Relaxed point defects in BC18OF15 (P-1)

Each is one defect in a periodic cell, named by the atoms that it adds and removes. Nearby atoms may have rearranged, and its site needn't be the most stable one. Unless it was free, the lattice is the bulk crystal's, which may come from another functional.

One interstitial C atom (B4C73F60O4, charge -2), loosely relaxed in r2SCAN+rVV10:
141
Lattice="-6.2894 -8.403 0.0253 -6.4402 8.2975 0.1562 -3.0495 1.7008 -15.154" pbc="T T T"
F -4.924 0.837 -15.054
F -11.146 0.635 -14.98
F -11.433 3.4 -14.378
F -5.169 3.586 -14.356
F -9.172 -3.459 -14.121
F -11.525 -2.053 -14.118
F -9.214 4.856 -14.032
F -11.606 6.211 -14.044
C -13.578 2.589 -13.826
C -7.236 2.597 -13.836
F -9.289 -6.427 -13.489
C -12.325 3.035 -13.441
C -6.017 3.118 -13.434
C -9.355 -2.441 -13.265
C -10.549 -1.733 -13.254
F -9.335 1.734 -13.343
C -9.408 5.91 -13.218
C -10.618 6.589 -13.212
C -14.506 2.233 -12.871
C -8.137 2.164 -12.887
C -4.354 -0.617 -12.536
F -5.538 0.026 -12.55
F -7.201 -2.786 -12.354
C -8.348 -2.096 -12.381
C -10.719 -0.67 -12.38
F -11.865 0.026 -12.412
C -8.394 6.327 -12.375
F -7.235 5.644 -12.323
C -12.036 3.118 -12.086
C -5.712 3.197 -12.083
F -10.82 3.567 -11.688
F -4.551 3.755 -11.697
C -7.833 -5.998 -11.648
C -9.768 8.151 -11.554
C -8.529 -1.035 -11.514
C -9.696 -0.279 -11.52
C -7.884 2.218 -11.512
C -8.582 7.418 -11.549
C -6.634 2.744 -11.154
C -12.987 2.752 -11.152
O -3.523 0.925 -10.944
O -9.851 0.771 -10.685
F -7.609 7.751 -10.683
B -8.853 -6.469 -10.575
F -7.559 -0.733 -10.637
B -8.942 1.794 -10.457
F -8.789 4.682 -9.973
F -12.607 2.824 -9.86
F -6.291 2.827 -9.857
F -8.548 -3.667 -9.686
F -5.566 -2.675 -9.476
F -5.703 5.616 -9.431
F -5.584 0.039 -9.285
C -8.994 -5.958 -9.179
F -11.909 -0.074 -9.18
C -9.157 2.502 -9.087
C -9.143 3.889 -8.936
C -8.961 -4.604 -8.769
F -2.988 0.228 -8.352
C -5.948 -2.089 -8.334
C -6.048 6.201 -8.277
C -5.948 -0.704 -8.234
C -3.111 1.58 -8.151
C -12.287 -0.821 -8.134
F -9.483 0.431 -7.953
C -9.512 1.782 -7.944
C -9.502 4.529 -7.763
F -9.506 5.872 -7.69
C -9.411 -4.149 -7.567
F -9.418 -2.793 -7.37
F -6.292 -4.202 -7.322
F -6.531 4.098 -7.309
C -6.322 -2.861 -7.243
C -6.459 5.433 -7.196
C -6.317 -0.111 -7.041
F -6.369 1.233 -7.013
C -12.619 -0.227 -6.932
F -12.6 1.121 -6.896
C -3.49 1.999 -6.923
C -9.863 2.385 -6.752
C -9.865 3.768 -6.66
C -3.614 3.382 -6.553
C -6.689 -2.23 -6.067
F -3.732 1.06 -5.974
C -6.788 6.065 -6.01
C -6.669 -0.847 -5.907
C -6.713 7.445 -5.83
F -10.22 1.654 -5.69
F -10.25 4.355 -5.518
C -4.195 3.661 -5.306
F -3.074 -1.324 -5.172
F -10.5 -3.334 -5.102
F -9.589 -0.925 -5.05
F -7.033 -3.025 -5.03
F -7.174 5.274 -4.986
B -6.851 -0.149 -4.528
F -8.145 -6.149 -4.365
B -6.898 8.131 -4.449
O -5.94 0.856 -4.301
F -8.214 2.358 -4.308
O -12.277 0.745 -4.188
C -2.753 -1.138 -3.883
C -9.184 -0.998 -3.775
C -5.995 -6.499 -3.515
C -7.186 -5.781 -3.509
C -1.507 -0.602 -3.534
C -7.89 -0.581 -3.447
C -6.086 1.877 -3.426
C -7.244 2.635 -3.415
F -4.872 -2.06 -3.344
F -11.341 -1.811 -3.153
C -3.696 -1.527 -2.949
C -10.095 -1.431 -2.823
C -7.37 -4.699 -2.667
F -8.512 -4 -2.694
F -3.894 1.577 -2.596
C -5.046 2.263 -2.588
C -7.398 3.712 -2.566
F -8.543 4.419 -2.581
F -10.229 1.572 -2.527
C -11.4 2.23 -2.534
C -1.267 -0.511 -2.16
C -7.573 -0.61 -2.089
C -5.138 -4.995 -1.831
C -6.346 -4.315 -1.816
F -6.336 -0.267 -1.67
C -5.187 3.338 -1.73
C -6.369 4.066 -1.717
C -3.404 -1.426 -1.597
C -9.724 -1.445 -1.487
F -12.812 -0.165 -1.514
C -2.177 -0.919 -1.206
C -8.458 -1.027 -1.118
F -4.154 -4.635 -0.992
F -6.527 -3.272 -0.987
F -4.187 3.673 -0.895
F -6.532 5.1 -0.87
F -4.266 -1.848 -0.668
F -10.575 -1.863 -0.545
F -10.84 0.863 0.015
F -4.493 0.869 0.01

One interstitial C atom (B4C73F60O4, charge +1, atomic moments summing to 0.6 μB), loosely relaxed in r2SCAN+rVV10:
141
Lattice="-6.2894 -8.403 0.0253 -6.4402 8.2975 0.1562 -3.0495 1.7008 -15.154" pbc="T T T"
F -11.125 0.438 -14.94
F -11.387 3.265 -14.486
F -4.961 3.344 -14.273
F -9.296 4.635 -14.19
F -11.696 5.983 -14.221
C -13.484 2.356 -14.037
F -8.944 -3.609 -13.901
F -11.341 -2.282 -13.94
F -2.845 1.538 -13.786
C -7.104 2.497 -13.787
C -12.269 2.85 -13.586
C -5.865 2.959 -13.374
C -9.501 5.685 -13.389
C -10.716 6.36 -13.391
F -9.239 1.718 -13.31
C -9.147 -2.551 -13.102
C -10.364 -1.881 -13.118
C -14.4 1.875 -13.131
C -8.041 2.121 -12.842
C -4.459 -0.839 -12.723
F -5.623 -0.176 -12.733
F -7.337 5.403 -12.485
C -8.481 6.093 -12.544
C -10.558 -0.785 -12.291
F -11.731 -0.137 -12.329
F -6.99 -2.816 -12.164
C -8.144 -2.131 -12.242
C -11.997 2.928 -12.224
C -5.588 3.038 -12.016
C -14.16 1.913 -11.756
F -10.846 3.471 -11.789
C -9.857 7.911 -11.765
C -8.668 7.189 -11.731
F -4.39 3.514 -11.601
C -9.543 -0.329 -11.453
C -7.806 2.186 -11.467
C -8.345 -1.033 -11.424
C -12.954 2.48 -11.335
O -3.559 0.713 -11.141
C -6.545 2.652 -11.094
B -2.527 1.606 -10.941
F -7.713 7.541 -10.852
O -9.756 0.727 -10.627
F -7.388 -0.672 -10.546
B -8.908 1.79 -10.432
F -8.755 4.702 -10.067
F -12.707 2.617 -10.015
F -6.213 2.727 -9.787
C -8.901 -6.122 -9.575
F -8.881 -3.354 -9.623
F -5.571 -2.734 -9.468
F -5.806 5.647 -9.535
F -12.118 -0.029 -9.306
F -5.228 -0.043 -9.134
C -9.186 2.572 -9.106
C -9.137 3.961 -9.004
C -9.143 -5.419 -8.469
C -9.233 -3.986 -8.517
C -6.17 6.235 -8.386
C -5.914 -2.148 -8.317
C -12.455 -0.784 -8.255
C -5.749 -0.781 -8.146
F -9.624 0.563 -7.908
C -9.589 1.91 -7.945
C -9.488 4.66 -7.859
F -9.459 6.008 -7.836
F -6.556 -4.244 -7.416
C -9.62 -3.281 -7.412
F -9.657 -1.955 -7.425
F -6.459 4.117 -7.356
C -6.421 -2.908 -7.271
C -3.185 2.303 -7.275
C -6.494 5.465 -7.276
F -3.083 0.99 -7.221
C -12.756 -0.198 -7.036
F -12.771 1.152 -7
C -6.102 -0.203 -6.939
F -5.958 1.138 -6.866
C -9.933 2.565 -6.776
C -9.885 3.951 -6.733
C -10.008 -3.993 -6.264
C -3.693 3.013 -6.226
C -6.761 -2.283 -6.082
C -6.804 6.093 -6.079
C -6.77 7.474 -5.913
C -6.6 -0.92 -5.848
F -10.329 1.878 -5.701
F -10.239 4.591 -5.613
F -3.176 -1.046 -5.276
F -10.443 -3.356 -5.204
F -7.255 -3.082 -5.107
F -4.168 2.424 -5.147
F -9.549 -0.902 -5.008
F -7.098 5.287 -5.038
B -6.929 8.166 -4.514
F -8.126 -6.069 -4.382
B -6.785 -0.246 -4.447
F -8.128 2.215 -4.358
O -12.292 0.757 -4.286
O -5.851 0.728 -4.193
C -2.81 -1.05 -3.977
C -9.148 -1.033 -3.727
C -5.973 -6.516 -3.562
C -1.551 -0.561 -3.614
C -7.145 -5.777 -3.505
F -4.912 -2.041 -3.466
C -7.848 -0.666 -3.389
C -7.208 2.531 -3.429
C -6.051 1.767 -3.343
F -11.302 -1.876 -3.182
C -3.727 -1.536 -3.062
C -10.064 -1.499 -2.801
F -8.522 4.357 -2.723
C -7.322 -4.742 -2.61
F -8.472 -4.049 -2.607
F -10.197 1.515 -2.638
C -11.364 2.172 -2.582
C -7.395 3.638 -2.623
C -5.044 2.182 -2.478
F -3.883 1.51 -2.442
C -1.28 -0.566 -2.244
C -7.528 -0.743 -2.033
C -5.085 -5.096 -1.821
C -6.291 -4.41 -1.745
C -3.404 -1.528 -1.713
C -5.216 3.295 -1.671
C -6.401 4.019 -1.737
F -6.299 -0.407 -1.599
F -6.526 8.149 -1.623
C -9.695 -1.581 -1.466
C -2.177 -1.034 -1.306
C -8.423 -1.192 -1.08
F -4.081 -4.788 -0.99
F -6.463 -3.424 -0.854
F -6.595 5.078 -0.935
F -4.247 -2.008 -0.802
F -4.256 3.649 -0.806
F -10.559 -2.014 -0.547
F -10.716 0.681 -0.188
F -1.867 -1.05 -0.002
F -4.335 0.744 0.06

One interstitial C atom (B4C73F60O4, charge -1, atomic moments summing to 0.6 μB), loosely relaxed in r2SCAN+rVV10:
141
Lattice="-6.2894 -8.403 0.0253 -6.4402 8.2975 0.1562 -3.0495 1.7008 -15.154" pbc="T T T"
F -4.926 0.833 -15.055
F -11.144 0.633 -14.976
F -11.438 3.399 -14.357
F -5.154 3.569 -14.34
F -9.171 -3.466 -14.118
F -11.524 -2.059 -14.114
F -9.219 4.849 -14.024
F -11.606 6.21 -14.043
C -13.581 2.599 -13.825
C -7.232 2.609 -13.829
F -9.286 -6.433 -13.479
C -12.328 3.033 -13.429
C -6.01 3.117 -13.424
C -9.353 -2.446 -13.265
C -10.546 -1.736 -13.255
F -9.333 1.748 -13.336
C -9.411 5.906 -13.217
C -10.619 6.59 -13.215
C -14.507 2.234 -12.868
C -8.136 2.174 -12.882
F -5.534 0.036 -12.552
C -4.354 -0.612 -12.541
F -7.202 -2.798 -12.353
C -8.345 -2.098 -12.383
C -10.712 -0.671 -12.383
F -11.857 0.028 -12.41
C -8.396 6.321 -12.372
F -7.242 5.635 -12.316
C -12.029 3.099 -12.076
C -5.705 3.183 -12.073
F -10.818 3.554 -11.681
F -4.538 3.729 -11.684
C -8.581 7.417 -11.551
C -9.765 8.146 -11.565
C -8.52 -1.035 -11.519
C -9.686 -0.282 -11.527
C -7.877 2.213 -11.511
C -14.256 2.274 -11.496
C -12.979 2.726 -11.141
C -6.63 2.731 -11.146
O -3.505 0.915 -10.927
O -9.839 0.764 -10.679
F -7.612 7.763 -10.685
B -8.856 -6.49 -10.586
F -7.552 -0.727 -10.641
B -8.944 1.785 -10.458
F -8.808 4.673 -9.983
F -12.612 2.798 -9.847
F -6.292 2.812 -9.848
F -8.633 -3.67 -9.734
F -5.578 -2.673 -9.482
F -5.716 5.621 -9.445
F -5.58 0.044 -9.282
C -9.014 -5.952 -9.172
F -11.913 -0.069 -9.185
C -9.165 2.501 -9.09
C -9.156 3.885 -8.941
C -9.017 -4.597 -8.805
C -5.955 -2.088 -8.337
F -2.972 0.242 -8.346
C -6.055 6.204 -8.288
C -5.949 -0.704 -8.235
C -12.291 -0.819 -8.142
C -3.086 1.585 -8.146
F -9.477 0.435 -7.957
C -9.51 1.783 -7.945
C -9.512 4.526 -7.767
F -9.516 5.868 -7.693
C -9.44 -4.144 -7.583
F -9.454 -2.796 -7.386
F -6.31 -4.203 -7.333
F -6.524 4.099 -7.32
C -6.326 -2.86 -7.246
C -6.458 5.435 -7.205
C -6.311 -0.115 -7.038
F -6.35 1.231 -7.011
C -12.618 -0.231 -6.935
F -12.599 1.117 -6.9
C -3.462 2.017 -6.91
C -9.862 2.383 -6.75
C -9.871 3.766 -6.664
C -3.587 3.39 -6.565
C -6.681 -2.229 -6.066
F -3.72 1.082 -5.973
C -6.781 6.064 -6.015
C -6.661 -0.847 -5.902
C -6.706 7.443 -5.831
F -10.214 1.651 -5.69
F -10.247 4.352 -5.522
C -4.19 3.664 -5.302
F -3.075 -1.313 -5.176
F -10.449 -3.361 -5.082
F -7.021 -3.026 -5.03
F -9.585 -0.92 -5.05
F -7.167 5.273 -4.992
B -6.844 -0.144 -4.521
F -8.155 -6.131 -4.37
B -6.896 8.135 -4.447
O -5.938 0.861 -4.301
F -8.211 2.359 -4.307
O -12.291 0.757 -4.201
C -2.753 -1.135 -3.885
C -9.183 -0.985 -3.772
C -6.006 -6.49 -3.518
C -7.194 -5.77 -3.511
C -1.509 -0.601 -3.533
C -7.888 -0.575 -3.441
C -6.082 1.882 -3.421
C -7.242 2.639 -3.415
F -4.873 -2.058 -3.348
F -11.339 -1.802 -3.154
C -3.698 -1.527 -2.952
C -10.094 -1.417 -2.82
C -7.377 -4.689 -2.668
F -8.518 -3.989 -2.697
F -3.89 1.58 -2.592
C -5.043 2.267 -2.584
C -7.396 3.714 -2.562
F -8.538 4.424 -2.581
F -10.241 1.575 -2.533
C -11.411 2.235 -2.538
C -1.266 -0.516 -2.161
C -7.567 -0.612 -2.085
C -5.146 -4.99 -1.833
C -6.353 -4.308 -1.816
F -6.33 -0.272 -1.667
C -5.185 3.34 -1.723
C -6.368 4.067 -1.709
C -3.405 -1.43 -1.601
C -9.723 -1.439 -1.485
F -12.812 -0.169 -1.516
C -2.177 -0.925 -1.208
C -8.454 -1.03 -1.114
F -4.16 -4.632 -0.995
F -6.533 -3.268 -0.984
F -4.186 3.675 -0.886
F -6.53 5.1 -0.863
F -4.268 -1.847 -0.674
F -10.574 -1.857 -0.545
F -10.84 0.874 0.021
F -4.487 0.882 0.019

One interstitial O atom (B4C72F60O5, charge +2), loosely relaxed in r2SCAN+rVV10:
141
Lattice="-6.2894 -8.403 0.0253 -6.4402 8.2975 0.1562 -3.0495 1.7008 -15.154" pbc="T T T"
F -11.189 0.759 -15.025
F -4.959 0.743 -14.936
F -5.006 3.479 -14.481
F -11.423 -2.186 -14.188
F -11.478 3.506 -14.198
F -9.285 4.914 -14.127
F -9.042 -3.497 -13.952
C -7.161 2.701 -13.978
F -11.688 6.253 -13.995
C -13.556 2.533 -13.719
C -5.901 3.119 -13.568
F -2.925 1.754 -13.458
F -9.303 1.962 -13.472
C -10.506 -1.754 -13.321
C -12.361 3.087 -13.301
C -9.453 5.936 -13.278
C -9.289 -2.418 -13.208
C -10.674 6.602 -13.194
C -8.087 2.326 -13.029
C -14.502 2.11 -12.78
F -11.925 0.002 -12.705
C -10.758 -0.619 -12.562
F -7.245 5.642 -12.489
C -8.402 6.316 -12.457
C -4.393 -0.653 -12.448
F -5.567 -0.007 -12.387
C -8.331 -1.978 -12.303
C -5.588 3.17 -12.215
F -7.189 -2.651 -12.144
C -12.128 3.233 -11.939
F -4.374 3.603 -11.824
C -9.763 -0.156 -11.702
C -7.82 2.359 -11.652
C -7.867 -6.086 -11.563
C -8.565 7.364 -11.572
C -8.578 -0.861 -11.53
F -11.023 3.864 -11.534
C -9.769 8.063 -11.492
C -6.536 2.792 -11.283
O -9.896 1.04 -10.997
C -13.106 2.809 -11.018
O -3.483 0.788 -10.779
F -7.562 7.69 -10.747
F -7.702 -0.459 -10.604
B -8.856 2.02 -10.594
O -11.186 1.338 -10.51
B -2.643 1.846 -10.538
F -8.82 -3.669 -10.005
F -6.191 2.824 -9.991
F -8.659 4.799 -9.918
F -12.859 3.008 -9.728
F -5.531 -2.733 -9.526
F -5.56 -0.026 -9.331
C -9.08 2.58 -9.188
F -5.764 5.427 -9.247
C -9.156 -5.857 -9.137
F -12.129 -0.275 -9.057
C -9.128 -4.474 -8.965
C -9.028 3.952 -8.937
C -5.905 -2.156 -8.378
C -5.906 -0.773 -8.28
F -9.509 0.44 -8.264
C -9.487 1.777 -8.114
C -6.088 6.012 -8.09
C -12.402 -1.005 -7.985
F -3.159 0.469 -8.04
C -3.179 1.813 -8.018
C -9.423 -3.845 -7.762
F -9.413 -2.505 -7.679
C -9.405 4.508 -7.725
F -9.406 5.839 -7.552
F -6.271 -4.264 -7.358
C -6.272 -2.923 -7.28
C -6.253 -0.177 -7.079
F -6.271 1.169 -7.06
F -6.395 3.923 -7.015
C -6.396 5.264 -6.966
C -9.837 2.292 -6.879
C -12.699 -0.382 -6.781
F -12.745 0.962 -6.795
C -3.482 2.4 -6.796
C -9.748 -4.619 -6.655
C -9.805 3.67 -6.689
C -6.627 -2.286 -6.099
C -6.606 -0.903 -5.941
F -10.21 1.485 -5.883
C -6.706 5.928 -5.782
F -3.81 1.643 -5.748
C -6.691 7.314 -5.647
F -10.061 -4.042 -5.491
F -10.172 4.189 -5.517
F -6.977 -3.08 -5.067
F -9.507 -1.245 -5.121
F -3.101 -1.199 -5.079
F -7.013 5.154 -4.726
B -6.835 -0.203 -4.57
F -8.048 -6.14 -4.386
O -5.962 0.84 -4.331
F -8.321 2.232 -4.262
B -6.869 8.054 -4.289
O -12.226 0.65 -4.057
C -9.134 -1.158 -3.835
C -2.774 -1.107 -3.779
C -7.111 -5.806 -3.488
C -7.872 -0.652 -3.501
C -6.126 1.866 -3.481
C -5.944 -6.567 -3.424
C -1.516 -0.622 -3.401
C -7.333 2.561 -3.418
F -4.919 -1.988 -3.275
F -11.241 -2.089 -3.241
C -10.048 -1.581 -2.879
C -3.732 -1.507 -2.859
C -7.298 -4.712 -2.669
F -8.422 -3.994 -2.746
F -3.898 1.633 -2.726
C -5.057 2.294 -2.682
C -7.495 3.616 -2.545
F -8.642 4.3 -2.527
F -10.211 1.471 -2.37
C -11.36 2.154 -2.414
C -7.585 -0.597 -2.138
C -1.27 -0.574 -2.029
C -6.296 -4.343 -1.778
C -5.211 3.357 -1.809
C -5.099 -5.051 -1.737
F -6.387 -0.162 -1.703
C -6.432 4.022 -1.741
C -9.715 -1.507 -1.535
C -3.441 -1.443 -1.504
F -6.511 8.124 -1.408
C -8.476 -1.009 -1.165
C -2.201 -0.982 -1.091
F -6.49 -3.297 -0.969
F -4.205 3.729 -1.012
F -4.142 -4.692 -0.873
F -6.592 5.068 -0.927
F -10.566 -1.918 -0.595
F -4.328 -1.831 -0.588
F -4.412 0.985 -0.125
F -10.775 0.751 0.137

One interstitial O atom (B4C72F60O5, charge -2), loosely relaxed in r2SCAN+rVV10:
141
Lattice="-6.2894 -8.403 0.0253 -6.4402 8.2975 0.1562 -3.0495 1.7008 -15.154" pbc="T T T"
F -5.029 0.726 -15.126
F -5.263 3.448 -14.48
F -11.544 3.36 -14.345
F -9.313 -3.553 -14.077
F -11.633 -2.099 -14.066
C -7.361 2.564 -13.885
F -11.627 6.153 -13.926
C -13.644 2.48 -13.786
F -9.28 4.753 -13.838
C -6.107 3.033 -13.532
F -3.035 1.807 -13.442
C -12.4 2.958 -13.407
C -9.447 -2.494 -13.262
F -9.46 1.762 -13.31
C -10.628 -1.768 -13.243
C -10.655 6.524 -13.08
C -9.462 5.817 -13.043
C -8.234 2.154 -12.894
C -14.551 2.097 -12.821
F -5.534 0.031 -12.504
F -7.278 -2.865 -12.395
C -8.408 -2.14 -12.419
C -10.757 -0.69 -12.384
C -4.38 -0.653 -12.439
F -11.903 0.015 -12.402
C -5.755 3.085 -12.194
C -8.444 6.23 -12.205
C -12.081 3.034 -12.058
F -7.294 5.542 -12.145
F -4.55 3.584 -11.835
F -10.891 3.532 -11.679
C -8.555 -1.066 -11.563
C -9.718 -0.303 -11.538
C -14.276 2.155 -11.457
C -7.927 2.181 -11.533
C -9.796 8.087 -11.452
C -8.626 7.342 -11.408
C -6.651 2.664 -11.226
C -13.008 2.63 -11.114
O -3.524 0.865 -10.808
F -7.566 -0.773 -10.704
O -9.86 0.723 -10.683
B -8.891 -6.544 -10.544
F -7.661 7.695 -10.542
B -8.942 1.732 -10.408
F -8.64 -3.675 -10.015
F -6.226 2.732 -9.955
F -8.934 4.607 -9.991
F -12.65 2.707 -9.825
F -5.318 -0.452 -9.486
F -11.779 -2.715 -9.388
C -9.06 -5.852 -9.164
F -11.922 -0.008 -9.184
F -5.409 -3.133 -9.134
C -8.989 -4.475 -8.981
C -9.024 2.379 -9.027
C -8.996 3.772 -8.889
C -5.781 -0.947 -8.321
C -5.902 6.249 -8.263
C -5.819 -2.317 -8.148
C -12.255 -0.772 -8.137
F -3.139 0.465 -8.116
C -3.138 1.811 -8.067
F -9.094 0.237 -7.996
C -9.143 1.617 -7.868
C -9.308 -3.853 -7.788
F -9.28 -2.516 -7.684
F -6.095 1.219 -7.582
C -9.201 4.318 -7.64
F -9.351 5.672 -7.514
C -6.203 -0.103 -7.31
F -6.149 4.116 -7.276
C -6.243 5.452 -7.18
C -6.276 -2.814 -6.942
C -12.671 -0.2 -6.949
F -12.809 1.138 -6.932
C -3.476 2.392 -6.86
C -9.706 -4.631 -6.708
F -6.316 -4.147 -6.727
C -9.085 2.078 -6.484
C -9.276 3.53 -6.513
C -6.724 -0.544 -6.099
C -6.725 -1.928 -5.972
C -6.642 6.062 -6.002
F -3.872 1.636 -5.838
C -6.703 7.444 -5.85
F -10.263 1.514 -5.719
O -8.006 1.664 -5.701
F -10.057 -4.046 -5.559
F -3.153 -1.132 -5.278
F -9.86 -0.991 -5.302
F -9.502 4.166 -5.323
B -7.348 0.559 -5.029
F -6.931 5.256 -4.962
F -7.209 -2.539 -4.856
F -8.106 -5.923 -4.63
B -6.942 8.145 -4.479
O -6.148 1.212 -4.37
O -12.365 0.778 -4.22
C -2.833 -1.067 -3.978
C -9.405 -0.841 -4.037
C -8.179 -0.226 -3.809
C -7.215 -5.653 -3.665
C -1.58 -0.583 -3.592
C -6.099 -6.468 -3.547
F -4.963 -1.984 -3.476
C -6.24 2.18 -3.473
F -8.63 2.593 -3.473
F -11.377 -1.992 -3.334
C -3.79 -1.483 -3.066
F -8.522 -3.826 -2.952
C -10.183 -1.413 -3.044
F -3.945 1.807 -2.992
C -7.392 2.867 -3.042
C -7.421 -4.576 -2.824
C -5.072 2.521 -2.757
C -7.735 -0.355 -2.494
C -11.579 2.168 -2.445
F -10.5 1.4 -2.302
C -1.337 -0.553 -2.218
F -6.481 0.006 -2.097
C -7.342 3.841 -2.062
C -6.473 -4.273 -1.861
C -5.322 -5.041 -1.761
C -9.734 -1.413 -1.737
C -3.506 -1.414 -1.712
C -5.028 3.459 -1.74
F -8.484 4.476 -1.718
F -6.571 8.126 -1.589
C -8.486 -0.901 -1.466
C -6.177 4.157 -1.404
C -2.271 -0.955 -1.286
F -6.677 -3.24 -1.027
F -3.893 3.638 -1.03
F -4.4 -4.753 -0.827
F -4.387 -1.854 -0.808
F -10.462 -1.935 -0.739
F -6.205 5.094 -0.433
F -8.009 -0.959 -0.201
F -4.677 0.86 -0.023
F -10.925 0.726 0.074

One interstitial O atom (B4C72F60O5, charge +1, atomic moments summing to 0.8 μB), loosely relaxed in r2SCAN+rVV10:
141
Lattice="-6.2894 -8.403 0.0253 -6.4402 8.2975 0.1562 -3.0495 1.7008 -15.154" pbc="T T T"
F -11.186 0.749 -15.023
F -4.955 0.739 -14.942
F -5.012 3.482 -14.478
F -11.432 -2.179 -14.178
F -11.477 3.5 -14.198
F -9.281 4.91 -14.108
C -7.163 2.699 -13.982
F -11.689 6.253 -13.981
F -9.046 -3.493 -13.943
C -13.56 2.538 -13.72
C -5.907 3.119 -13.566
F -2.932 1.774 -13.453
F -9.306 1.963 -13.476
C -10.51 -1.747 -13.318
C -12.364 3.087 -13.302
C -9.454 5.937 -13.262
C -9.294 -2.412 -13.203
C -10.671 6.604 -13.183
C -8.089 2.326 -13.032
C -14.503 2.125 -12.779
F -11.934 0.015 -12.705
C -10.766 -0.608 -12.567
F -7.243 5.645 -12.47
C -4.386 -0.645 -12.444
F -5.564 0.002 -12.388
C -8.404 6.32 -12.445
C -8.332 -1.978 -12.301
C -5.591 3.172 -12.214
F -7.188 -2.65 -12.141
C -12.129 3.235 -11.939
F -4.379 3.612 -11.822
C -9.768 -0.155 -11.708
C -7.822 2.363 -11.656
C -7.869 -6.072 -11.562
C -8.566 7.374 -11.566
C -8.587 -0.861 -11.531
F -11.015 3.86 -11.537
C -9.765 8.073 -11.49
C -6.538 2.793 -11.283
O -9.9 1.048 -11.007
C -13.105 2.82 -11.021
O -3.483 0.801 -10.775
F -7.557 7.703 -10.744
F -7.709 -0.457 -10.608
B -8.857 2.03 -10.595
B -8.932 -6.546 -10.511
O -11.19 1.33 -10.515
F -8.817 -3.659 -10.004
F -6.191 2.823 -9.991
F -8.659 4.806 -9.921
F -12.857 3.025 -9.728
F -5.527 -2.734 -9.524
F -5.566 -0.03 -9.335
C -9.08 2.586 -9.19
F -5.765 5.398 -9.241
C -9.152 -5.847 -9.139
F -12.089 -0.307 -9.064
C -9.124 -4.466 -8.959
C -9.027 3.959 -8.94
C -5.905 -2.158 -8.374
C -5.913 -0.775 -8.278
F -9.507 0.444 -8.272
F -3.153 0.473 -8.055
C -9.481 1.781 -8.116
C -6.087 5.995 -8.085
C -12.387 -1.025 -7.982
C -3.174 1.82 -8.019
C -9.417 -3.841 -7.761
F -9.412 -2.498 -7.667
C -9.402 4.51 -7.727
F -9.403 5.84 -7.553
F -6.256 -4.273 -7.354
C -6.268 -2.929 -7.277
C -6.262 -0.186 -7.077
F -6.285 1.162 -7.063
F -6.407 3.907 -7.01
C -6.402 5.252 -6.959
C -9.828 2.291 -6.88
C -12.688 -0.393 -6.791
F -12.73 0.953 -6.809
C -3.475 2.4 -6.799
C -9.741 -4.62 -6.656
C -9.797 3.67 -6.691
C -6.624 -2.298 -6.096
C -6.61 -0.914 -5.94
F -10.201 1.483 -5.886
F -3.805 1.64 -5.753
C -6.709 5.922 -5.784
C -6.688 7.307 -5.653
F -10.056 -4.047 -5.49
F -10.163 4.186 -5.519
F -6.969 -3.09 -5.06
F -9.506 -1.236 -5.117
F -3.099 -1.182 -5.087
F -7.017 5.156 -4.72
B -6.83 -0.205 -4.569
F -8.052 -6.127 -4.39
O -5.966 0.841 -4.353
F -8.324 2.233 -4.271
B -6.865 8.064 -4.301
O -12.23 0.662 -4.084
C -9.132 -1.155 -3.827
C -2.768 -1.097 -3.785
C -7.11 -5.804 -3.49
C -7.87 -0.652 -3.499
C -6.129 1.867 -3.487
C -5.945 -6.56 -3.428
C -1.51 -0.616 -3.409
C -7.334 2.558 -3.421
F -4.915 -1.983 -3.283
F -11.244 -2.087 -3.237
C -10.047 -1.58 -2.879
C -3.726 -1.501 -2.871
C -7.299 -4.714 -2.661
F -8.428 -3.998 -2.744
F -3.902 1.633 -2.721
C -5.069 2.292 -2.685
C -7.5 3.612 -2.544
F -8.654 4.294 -2.537
F -10.214 1.465 -2.364
C -11.368 2.148 -2.415
C -7.584 -0.604 -2.136
C -1.267 -0.577 -2.037
C -6.3 -4.353 -1.771
C -5.232 3.354 -1.81
C -5.107 -5.06 -1.731
F -6.378 -0.181 -1.703
C -6.449 4.021 -1.737
C -9.714 -1.509 -1.535
C -3.434 -1.443 -1.516
F -6.503 8.114 -1.417
C -8.475 -1.013 -1.167
C -2.196 -0.983 -1.101
F -6.492 -3.306 -0.952
F -4.223 3.72 -1.004
F -4.146 -4.713 -0.859
F -6.608 5.067 -0.912
F -10.564 -1.922 -0.593
F -4.319 -1.835 -0.597
F -4.417 0.981 -0.128
F -10.778 0.75 0.135
